Relaxed crystal structures

Ta4Bi (P4/nmm), relaxed in r2SCAN:
{"group": "P4/nmm", "origin": 2, "cell": {"a": 3.398, "c": 18.108}, "sites": [["Ta", "2c", 0.25, 0.25, 0.0434], ["Ta", "2c", 0.25, 0.25, 0.867], ["Ta", "2c", 0.25, 0.25, 0.221], ["Ta", "2c", 0.25, 0.25, 0.6991], ["Bi", "2c", 0.25, 0.25, 0.4046]]}

Ta4Pb (P4/nmm), relaxed in r2SCAN:
{"group": "P4/nmm", "origin": 2, "cell": {"a": 3.34, "c": 18.525}, "sites": [["Ta", "2c", 0.25, 0.25, 0.0433], ["Ta", "2c", 0.25, 0.25, 0.8666], ["Ta", "2c", 0.25, 0.25, 0.2213], ["Ta", "2c", 0.25, 0.25, 0.6991], ["Pb", "2c", 0.25, 0.25, 0.4126]]}

Ta4Sb (P4/nmm), relaxed in r2SCAN:
{"group": "P4/nmm", "origin": 2, "cell": {"a": 3.413, "c": 17.21}, "sites": [["Ta", "2c", 0.25, 0.25, 0.0453], ["Ta", "2c", 0.25, 0.25, 0.862], ["Ta", "2c", 0.25, 0.25, 0.2307], ["Ta", "2c", 0.25, 0.25, 0.6806], ["Sb", "2c", 0.25, 0.25, 0.4088]]}

Ta8CuSe2 (P-4m2), relaxed in r2SCAN:
{"group": "P-4m2", "cell": {"a": 3.355, "c": 17.544}, "sites": [["Cu", "1a", 0, 0, 0], ["Se", "2g", 0, 0.5, 0.1032], ["Ta", "2g", 0, 0.5, 0.8209], ["Ta", "2g", 0, 0.5, 0.2707], ["Ta", "2g", 0, 0.5, 0.6392], ["Ta", "2g", 0, 0.5, 0.4539]]}

NaTa9Bi2 (P4/mmm), relaxed in r2SCAN:
{"group": "P4/mmm", "cell": {"a": 3.437, "c": 20.607}, "sites": [["Na", "1a", 0, 0, 0], ["Bi", "2h", 0.5, 0.5, 0.1145], ["Ta", "2g", 0, 0, 0.2004], ["Ta", "2h", 0.5, 0.5, 0.2705], ["Ta", "2g", 0, 0, 0.347], ["Ta", "2h", 0.5, 0.5, 0.4238], ["Ta", "1b", 0, 0, 0.5]]}

NaTa7W6Bi2 (P4/mmm), relaxed in r2SCAN:
{"group": "P4/mmm", "cell": {"a": 3.275, "c": 28.082}, "sites": [["Na", "1a", 0, 0, 0], ["Bi", "2h", 0.5, 0.5, 0.0918], ["Ta", "2g", 0, 0, 0.1634], ["W", "2h", 0.5, 0.5, 0.2158], ["Ta", "2g", 0, 0, 0.2735], ["W", "2h", 0.5, 0.5, 0.3301], ["Ta", "2g", 0, 0, 0.3865], ["W", "2h", 0.5, 0.5, 0.4434], ["Ta", "1b", 0, 0, 0.5]]}

NaTa6W7Sb2 (P4/mmm), relaxed in r2SCAN:
{"group": "P4/mmm", "cell": {"a": 3.247, "c": 27.693}, "sites": [["Na", "1a", 0, 0, 0], ["Sb", "2h", 0.5, 0.5, 0.0897], ["Ta", "2g", 0, 0, 0.1562], ["W", "2h", 0.5, 0.5, 0.2106], ["Ta", "2g", 0, 0, 0.2689], ["W", "2h", 0.5, 0.5, 0.3283], ["W", "2g", 0, 0, 0.3825], ["Ta", "2h", 0.5, 0.5, 0.4425], ["W", "1b", 0, 0, 0.5]]}

Ta6W7InSb2 (P4/mmm), relaxed in r2SCAN:
{"group": "P4/mmm", "cell": {"a": 3.247, "c": 28.299}, "sites": [["In", "1a", 0, 0, 0], ["Sb", "2h", 0.5, 0.5, 0.0992], ["Ta", "2g", 0, 0, 0.1637], ["W", "2h", 0.5, 0.5, 0.217], ["Ta", "2g", 0, 0, 0.2739], ["W", "2h", 0.5, 0.5, 0.3322], ["W", "2g", 0, 0, 0.3852], ["Ta", "2h", 0.5, 0.5, 0.4437], ["W", "1b", 0, 0, 0.5]]}

NaTa7W10Sb2 (P4/mmm), relaxed in r2SCAN:
{"group": "P4/mmm", "cell": {"a": 3.232, "c": 34.145}, "sites": [["Na", "1a", 0, 0, 0], ["Sb", "2h", 0.5, 0.5, 0.0728], ["Ta", "2g", 0, 0, 0.127], ["W", "2h", 0.5, 0.5, 0.1715], ["Ta", "2g", 0, 0, 0.2188], ["W", "2h", 0.5, 0.5, 0.2672], ["W", "2g", 0, 0, 0.3115], ["Ta", "2h", 0.5, 0.5, 0.3596], ["W", "2g", 0, 0, 0.4074], ["W", "2h", 0.5, 0.5, 0.4521], ["Ta", "1b", 0, 0, 0.5]]}

CsTa12W14Sb4 (P4/mmm), relaxed in r2SCAN:
{"group": "P4/mmm", "cell": {"a": 4.578, "c": 29.328}, "sites": [["Cs", "1a", 0, 0, 0], ["Sb", "4i", 0, 0.5, 0.1102], ["Ta", "2g", 0, 0, 0.1747], ["Ta", "2h", 0.5, 0.5, 0.1749], ["W", "4i", 0, 0.5, 0.2263], ["Ta", "2g", 0, 0, 0.2812], ["Ta", "2h", 0.5, 0.5, 0.2811], ["W", "4i", 0, 0.5, 0.3378], ["W", "2g", 0, 0, 0.389], ["W", "2h", 0.5, 0.5, 0.389], ["Ta", "4i", 0, 0.5, 0.4456], ["W", "1b", 0, 0, 0.5], ["W", "1d", 0.5, 0.5, 0.5]]}

CsTa14W20Sb4 (P4/mmm), relaxed in r2SCAN:
{"group": "P4/mmm", "cell": {"a": 4.56, "c": 35.808}, "sites": [["Cs", "1a", 0, 0, 0], ["Sb", "4i", 0, 0.5, 0.0904], ["Ta", "2g", 0, 0, 0.1437], ["Ta", "2h", 0.5, 0.5, 0.1438], ["W", "4i", 0, 0.5, 0.1862], ["Ta", "2g", 0, 0, 0.2312], ["Ta", "2h", 0.5, 0.5, 0.2312], ["W", "4i", 0, 0.5, 0.2777], ["W", "2g", 0, 0, 0.32], ["W", "2h", 0.5, 0.5, 0.32], ["Ta", "4i", 0, 0.5, 0.3659], ["W", "2g", 0, 0, 0.4116], ["W", "2h", 0.5, 0.5, 0.4116], ["W", "4i", 0, 0.5, 0.4542], ["Ta", "1b", 0, 0, 0.5], ["Ta", "1d", 0.5, 0.5, 0.5]]}
